Relaxed structures from a DFT study of the reaction Si-O + HF → Si-F + H-O of one molecule with one Si-O bond in borosilicate glass with four B to 15 Si (modelled as Si30B8O72)

They can include metastable forms, forms that only their symmetry keeps from distorting, and reference structures, such as a clean host or a free molecule. Many lattices were held, and may come from another functional. Learned potentials proposed many of the starting structures, and made any amorphous part.

A cell of the film with the gas or its products, at a minimum along the reaction's path (8 B, 1 F, 1 H, 72 O and 30 Si atoms), relaxed in r2SCAN+rVV10:
112
Lattice="11.9836 0.0909 0.2505 0.0905 11.5842 0.0179 0.25 0.0179 11.8101" pbc="T T T"
Si 3.299 8.115 0.131
Si 1.083 10.085 0.118
O 9.313 8.782 0.206
Si 10.146 10.169 0.326
Si 0.929 1.486 0.395
O 6.732 8.151 0.39
O 1.589 11.572 0.455
O 2.195 9.119 0.727
O 11.6 9.888 1.003
O 1.984 2.48 1.07
Si 8.131 8.167 1.152
O 3.764 7.146 1.343
O 9.283 11.139 1.32
B 10.431 2.257 1.382
B 9.792 6.06 1.402
O 11.618 1.64 1.627
O 8.592 6.697 1.636
O 9.708 2.845 2.368
O 10.619 5.739 2.412
O 8.002 9.139 2.45
Si 2.131 2.96 2.594
O 3.719 3.195 2.719
O 1.423 4.422 2.768
Si 8.725 10.558 2.755
Si 3.624 7.359 2.943
O 6.104 3.9 3.278
O 3.366 8.908 3.307
O 2.31 6.55 3.408
O 5.411 1.345 3.503
O 7.696 11.564 3.465
O 1.59 1.895 3.689
Si 4.942 2.86 3.684
B 2.03 5.254 3.679
O 4.986 6.873 3.684
O 9.986 10.322 3.71
B 10.769 5.662 3.759
Si 9.687 3.161 3.962
B 7.126 4.29 4.101
O 5.401 10.358 4.056
O 0.364 11.193 4.07
Si 6.183 0.124 4.195
O 8.151 3.438 4.337
O 2.98 11.312 4.347
O 10.563 4.46 4.377
Si 3.865 9.967 4.4
Si 1.505 0.529 4.546
O 11.187 6.749 4.463
O 7.059 5.496 4.719
O 10.207 1.878 4.784
O 2.403 4.714 4.866
Si 11.02 10.581 4.908
Si 5.766 6.437 5.037
O 4.494 3.13 5.224
O 11.406 9.154 5.556
Si 10.746 7.681 5.702
O 9.126 7.795 5.669
O 6.355 0.429 5.781
Si 3.651 4.389 5.818
O 6.423 7.686 5.815
B 9.842 1.216 5.929
O 3.769 9.294 5.873
O 4.681 5.645 5.956
O 1.291 0.822 6.128
O 10.316 11.496 6.069
Si 7.799 8.246 6.468
O 7.702 9.857 6.469
O 9.12 1.858 6.888
O 11.3 7.051 7.077
Si 6.736 11.017 7.054
O 2.954 3.985 7.196
Si 3.918 9.719 7.435
Si 1.506 0.317 7.649
O 5.392 10.357 7.67
O 2.812 10.847 7.76
O 7.951 7.762 7.993
O 7.394 0.298 8.176
Si 8.287 1.646 8.257
O 3.692 8.424 8.367
O 1.875 1.618 8.518
O 7.362 2.935 8.547
O 6.776 5.501 8.489
O 1.414 7.118 8.458
O 12.222 11.284 8.476
Si 11.795 7.316 8.588
Si 3.455 4.229 8.704
O 4.906 3.544 8.834
O 3.642 5.811 8.905
O 11.35 8.816 9.029
Si 2.893 7.22 9.098
Si 6.394 4.071 9.163
Si 7.389 6.835 9.177
O 9.313 1.566 9.517
O 11.125 6.167 9.503
B 1.733 2.369 9.64
Si 11.846 10.228 9.638
O 2.389 3.568 9.735
O 6.256 7.66 9.982
O 9.549 4.093 10.141
O 8.609 6.529 10.188
O 1.193 9.908 10.311
Si 9.927 5.641 10.439
O 10.679 10.777 10.649
O 0.941 1.931 10.668
Si 9.279 2.62 10.736
O 6.491 4.441 10.739
O 2.84 7.39 10.703
B 6.071 8.24 11.198
F 7.857 2.422 11.447
H 6.482 3.759 11.418
O 4.883 8.89 11.428
O 10.313 2.307 11.89
O 10.435 5.729 11.962

A cell of the film after the reaction (8 B, 1 F, 1 H, 72 O and 30 Si atoms), relaxed in r2SCAN+rVV10:
112
Lattice="11.9836 0.0909 0.2505 0.0905 11.5842 0.0179 0.25 0.0179 11.8101" pbc="T T T"
Si 0.9 1.705 0.35
O 0.652 0.132 0.533
O 6.699 8.01 0.467
O 2.405 9.69 0.537
O 11.624 9.51 0.723
O 2.322 2.075 1.001
Si 8.17 8.065 1.096
O 9.427 11.012 1.244
O 3.78 7.558 1.25
B 10.466 2.621 1.359
B 9.957 6.04 1.381
O 11.808 2.581 1.535
O 8.72 6.62 1.558
O 9.638 2.993 2.37
O 2.172 4.246 2.4
O 10.777 5.787 2.42
O 8.139 9.032 2.4
Si 2.452 2.643 2.505
Si 8.761 10.51 2.647
Si 3.571 7.54 2.845
O 3.965 2.304 2.937
O 2.365 6.512 3.114
O 7.589 11.496 3.154
B 2.268 5.185 3.379
O 3.148 9.005 3.376
O 1.45 1.928 3.571
O 4.951 7.109 3.586
O 5.851 3.843 3.66
O 9.914 10.419 3.746
B 10.734 5.773 3.784
O 5.287 10.439 3.941
Si 9.624 3.291 3.97
O 0.302 11.217 4.148
Si 4.944 2.607 4.168
B 7.01 4.363 4.161
O 8.084 3.563 4.325
Si 6.486 11.445 4.338
O 10.501 4.581 4.413
Si 3.771 10.086 4.388
O 2.914 11.445 4.356
Si 1.417 0.629 4.529
O 7.014 5.673 4.53
O 10.998 6.909 4.467
O 5.824 1.339 4.568
O 2.295 4.784 4.678
O 10.121 1.988 4.783
Si 5.691 6.555 4.912
Si 10.924 10.653 4.965
O 4.127 3.095 5.479
O 4.601 5.686 5.748
O 11.222 9.231 5.653
O 7.194 10.972 5.709
Si 3.439 4.54 5.773
O 6.338 7.733 5.819
Si 10.636 7.732 5.803
B 9.784 1.334 5.943
O 3.749 9.46 5.881
O 9.027 7.739 5.968
O 1.241 1.05 6.082
O 10.239 11.61 6.094
Si 7.644 7.808 6.793
O 9.099 1.975 6.928
O 11.372 7.079 7.081
O 2.647 4.546 7.161
Si 6.933 10.656 7.282
Si 3.907 9.962 7.414
Si 1.496 0.583 7.607
O 7.574 9.21 7.597
O 5.349 10.667 7.608
O 2.758 11.058 7.713
O 7.592 6.595 7.862
O 7.585 0.168 8.176
Si 8.239 1.635 8.257
O 1.926 1.907 8.42
O 7.108 2.772 8.388
O 1.552 7.329 8.352
O 3.79 8.676 8.377
O 4.678 3.664 8.472
Si 11.935 7.517 8.524
O 12.184 11.619 8.458
Si 3.337 4.538 8.617
O 11.504 9.054 8.804
O 3.738 6.054 8.997
Si 2.977 7.477 9.089
Si 6.026 3.51 9.338
Si 7.339 6.366 9.442
Si 11.877 10.448 9.525
O 9.172 1.714 9.587
B 1.768 2.62 9.571
O 11.322 6.501 9.607
O 2.312 3.869 9.687
O 6.576 4.985 9.695
O 10.177 4.119 9.966
O 6.439 7.594 9.996
O 8.757 6.346 10.217
O 1.242 10.203 10.186
Si 10.213 5.686 10.415
O 1.055 2.086 10.601
O 5.588 2.66 10.64
O 10.657 10.781 10.561
Si 9.468 2.85 10.676
O 2.825 7.758 10.673
B 6.177 8.226 11.17
O 5.07 9.045 11.245
F 8.091 3.391 11.296
H 6.164 2.661 11.411
Si 3.646 8.535 11.826
O 9.464 8.734 11.83
Si 1.234 10.245 11.818
O 10.244 2.264 11.937
O 10.644 5.671 11.967
Si 10.412 10.04 11.987
